Relaxed crystal structures

NiCoF4 (Cmmm), relaxed in r2SCAN+U:
{"group": "Cmmm", "cell": {"a": 6.624, "b": 6.6, "c": 3.138}, "sites": [["Co", "2a", 0, 0, 0], ["Ni", "2c", 0.5, 0, 0.5], ["F", "4g", 0.3062, 0, 0], ["F", "4j", 0, 0.1983, 0.5]]}

NiCoOF3 (Cm), relaxed in r2SCAN+U:
{"group": "Cm", "cell": {"a": 6.485, "b": 6.69, "c": 3.035, "beta": 91.41}, "sites": [["Ni", "2a", 0, 0, 0], ["Co", "2a", 0.465, 0, 0.4842], ["O", "2a", 0.3035, 0, 0.0142], ["F", "2a", 0.6898, 0, 0.9706], ["F", "4b", 0.4946, 0.3022, 0.5029]]}

LiCoF4 (Cmmm), relaxed in HSE06:
{"group": "Cmmm", "cell": {"a": 6.333, "b": 6.674, "c": 3.042}, "sites": [["Li", "2a", 0, 0, 0], ["Co", "2c", 0.5, 0, 0.5], ["F", "4h", 0.2122, 0, 0.5], ["F", "4i", 0, 0.3108, 0]]}
